Relaxed surfaces of In3GaAs4 (P-43m)

Miller indices refer to the conventional cell with roughly a = 6.1 Å. A slab's termination, or an adsorbate's site, needn't be the most stable one. Unless it was free, the lattice is the bulk crystal's, which may come from another functional.

A (100) slab with N added as an adsorbate (8 As, 2 Ga, 6 In and 1 N atoms, net moment 1 μB), relaxed in RPBE with the first 11 atoms held:
17
Lattice="6.1437 0 0 0 6.1437 0 0 0 26.6274" pbc="T T F"
In 3.072 0 7.135
As 4.951 1.678 7.409
As 1.192 4.465 7.409
In 3.072 3.072 8.945
Ga 0 0 9.001
As 1.489 1.472 10.47
As 4.655 4.671 10.47
In 0 3.072 12.047
In 3.072 0 12.08
As 4.671 1.489 13.658
As 1.472 4.655 13.658
In 2.914 2.909 15.096
Ga 0.079 0.098 15.206
N 5.194 5.439 16.641
As 1.932 1.006 16.692
As 3.448 5.11 16.881
In 0.044 5.824 18.702

A (100) slab with N added as an adsorbate (8 As, 2 Ga, 6 In and 1 N atoms, net moment 1 μB), relaxed in RPBE with the first 11 atoms held:
17
Lattice="6.1437 0 0 0 6.1437 0 0 0 26.6274" pbc="T T F"
In 3.072 0 7.135
As 4.951 1.678 7.409
As 1.192 4.465 7.409
In 3.072 3.072 8.945
Ga 0 0 9.001
As 1.489 1.472 10.47
As 4.655 4.671 10.47
In 0 3.072 12.047
In 3.072 0 12.08
As 4.671 1.489 13.658
As 1.472 4.655 13.658
In 3.193 3.3 15.128
Ga 6.091 6.013 15.167
N 2.799 1.852 16.751
As 4.652 4.774 16.834
As 1.547 0.686 17.193
In 5.047 2.042 17.383

A (100) slab with N added as an adsorbate (8 As, 2 Ga, 6 In and 1 N atoms), relaxed in RPBE with the first 11 atoms held:
17
Lattice="6.1437 0 0 0 6.1437 0 0 0 26.6274" pbc="T T F"
In 3.072 0 7.135
As 4.951 1.678 7.409
As 1.192 4.465 7.409
In 3.072 3.072 8.945
Ga 0 0 9.001
As 1.489 1.472 10.47
As 4.655 4.671 10.47
In 0 3.072 12.047
In 3.072 0 12.08
As 4.671 1.489 13.658
As 1.472 4.655 13.658
Ga 0.087 0.062 15.09
In 3.056 3.074 15.158
As 4.416 4.983 16.627
As 1.743 1.202 16.765
N 3.264 0.217 17.113
In 4.475 0.5 19.073

A (100) slab with N added as an adsorbate (8 As, 2 Ga, 6 In and 1 N atoms, net moment 0.8 μB), relaxed in RPBE with the first 11 atoms held:
17
Lattice="6.1437 0 0 0 6.1437 0 0 0 26.6274" pbc="T T F"
In 3.072 0 7.135
As 4.951 1.678 7.409
As 1.192 4.465 7.409
In 3.072 3.072 8.945
Ga 0 0 9.001
As 1.489 1.472 10.47
As 4.655 4.671 10.47
In 0 3.072 12.047
In 3.072 0 12.08
As 4.671 1.489 13.658
As 1.472 4.655 13.658
Ga 0.078 0.053 15.09
In 3.061 3.077 15.155
As 4.415 4.984 16.652
As 1.736 1.206 16.754
N 3.277 0.245 17.106
In 4.559 0.649 19.008

A (100) slab with N added as an adsorbate (8 As, 2 Ga, 6 In and 1 N atoms, net moment 0.3 μB), relaxed in RPBE with the first 11 atoms held:
17
Lattice="6.1437 0 0 0 6.1437 0 0 0 26.6274" pbc="T T F"
In 3.072 0 7.135
As 4.951 1.678 7.409
As 1.192 4.465 7.409
In 3.072 3.072 8.945
Ga 0 0 9.001
As 1.489 1.472 10.47
As 4.655 4.671 10.47
In 0 3.072 12.047
In 3.072 0 12.08
As 4.671 1.489 13.658
As 1.472 4.655 13.658
Ga 0.072 0.065 15.106
In 2.987 2.999 15.189
As 4.451 4.951 16.546
As 1.904 0.949 16.731
In 0.144 2.564 17.753
N 5.37 4.366 17.974

A (100) slab (8 As, 2 Ga and 6 In atoms), relaxed in RPBE with the first 11 atoms held:
16
Lattice="6.1437 0 0 0 6.1437 0 0 0 26.6274" pbc="T T F"
In 3.072 0 7.135
As 4.951 1.678 7.409
As 1.192 4.465 7.409
In 3.072 3.072 8.945
Ga 0 0 9.001
As 1.489 1.472 10.47
As 4.655 4.671 10.47
In 0 3.072 12.047
In 3.072 0 12.08
As 4.671 1.489 13.658
As 1.472 4.655 13.658
Ga 0 0 15.124
In 3.075 3.075 15.182
As 1.675 1.194 16.718
As 4.471 4.951 16.719
In 0.003 3.074 16.985

A (110) slab (20 As, 5 Ga and 15 In atoms), relaxed in r2SCAN+rVV10 with the first 16 atoms held:
40
Lattice="5.9729 0 0 0 8.4469 0 0 0 33.4344" pbc="T T F"
As 1.43 0 13.416
In 2.986 2.112 13.505
In 2.986 6.335 13.505
As 1.43 4.223 13.594
In 0 0 15.617
As 4.542 2.201 15.617
Ga 0 4.223 15.617
As 4.542 6.246 15.617
As 1.43 4.223 17.64
In 2.986 2.112 17.729
In 2.986 6.335 17.729
As 1.43 0 17.817
Ga 0 0 19.84
As 4.542 2.023 19.84
In 0 4.223 19.84
As 4.542 6.424 19.84
As 4.372 2.238 6.885
As 4.372 6.209 6.885
In 5.542 0 7.599
Ga 5.548 4.223 7.682
In 3.005 2.105 9.162
As 1.447 4.223 9.236
In 3.005 6.342 9.162
As 1.442 0 9.405
Ga 5.957 0 11.422
As 4.51 2.02 11.357
In 5.949 4.223 11.426
As 4.51 6.427 11.357
As 1.379 0 21.901
In 2.973 2.091 21.933
In 2.973 6.356 21.933
As 1.429 4.223 22.045
As 4.552 2.204 24.054
Ga 0.018 4.223 24.103
As 4.552 6.243 24.054
In 0.023 0 24.196
In 2.561 2.152 25.719
In 2.561 6.295 25.719
As 1.11 4.223 26.313
As 1.342 0 26.495

A (100) slab with H added as an adsorbate (8 As, 2 Ga, 1 H and 6 In atoms, net moment 0.9 μB), relaxed in RPBE with the first 11 atoms held:
17
Lattice="6.1437 0 0 0 6.1437 0 0 0 26.6274" pbc="T T F"
In 3.072 0 7.135
As 4.951 1.678 7.409
As 1.192 4.465 7.409
In 3.072 3.072 8.945
Ga 0 0 9.001
As 1.489 1.472 10.47
As 4.655 4.671 10.47
In 0 3.072 12.047
In 3.072 0 12.08
As 4.671 1.489 13.658
As 1.472 4.655 13.658
Ga 6.065 6.049 15.099
In 3.206 3.193 15.176
As 1.331 1.6 16.43
As 4.429 5.043 16.736
H 2.11 0.741 17.424
In 5.929 3.212 18.014

A (100) slab with H added as an adsorbate (8 As, 2 Ga, 1 H and 6 In atoms), relaxed in RPBE with the first 11 atoms held:
17
Lattice="6.1437 0 0 0 6.1437 0 0 0 26.6274" pbc="T T F"
In 3.072 0 7.135
As 4.951 1.678 7.409
As 1.192 4.465 7.409
In 3.072 3.072 8.945
Ga 0 0 9.001
As 1.489 1.472 10.47
As 4.655 4.671 10.47
In 0 3.072 12.047
In 3.072 0 12.08
As 4.671 1.489 13.658
As 1.472 4.655 13.658
Ga 6.141 0.008 15.135
In 3.066 3.059 15.2
As 4.564 4.818 16.631
As 1.581 1.302 16.65
In 0.136 3.191 17.877
H 0.399 3.403 19.6

A (100) slab with H added as an adsorbate (8 As, 2 Ga, 1 H and 6 In atoms), relaxed in RPBE with the first 11 atoms held:
17
Lattice="6.1437 0 0 0 6.1437 0 0 0 26.6274" pbc="T T F"
In 3.072 0 7.135
As 4.951 1.678 7.409
As 1.192 4.465 7.409
In 3.072 3.072 8.945
Ga 0 0 9.001
As 1.489 1.472 10.47
As 4.655 4.671 10.47
In 0 3.072 12.047
In 3.072 0 12.08
As 4.671 1.489 13.658
As 1.472 4.655 13.658
Ga 6.05 6.064 15.142
In 3.207 3.217 15.166
As 2.068 0.906 16.4
In 0.094 3.075 16.826
As 4.336 5.102 16.786
H 1.81 1.019 17.919

A (100) slab with H added as an adsorbate (8 As, 2 Ga, 1 H and 6 In atoms), relaxed in RPBE with the first 11 atoms held:
17
Lattice="6.1437 0 0 0 6.1437 0 0 0 26.6274" pbc="T T F"
In 3.072 0 7.135
As 4.951 1.678 7.409
As 1.192 4.465 7.409
In 3.072 3.072 8.945
Ga 0 0 9.001
As 1.489 1.472 10.47
As 4.655 4.671 10.47
In 0 3.072 12.047
In 3.072 0 12.08
As 4.671 1.489 13.658
As 1.472 4.655 13.658
H 2.41 3.752 14.472
Ga 0.008 0.007 15.234
In 3.621 2.541 15.896
As 4.586 4.878 16.908
As 1.668 1.025 16.967
In 0.573 3.411 17.609
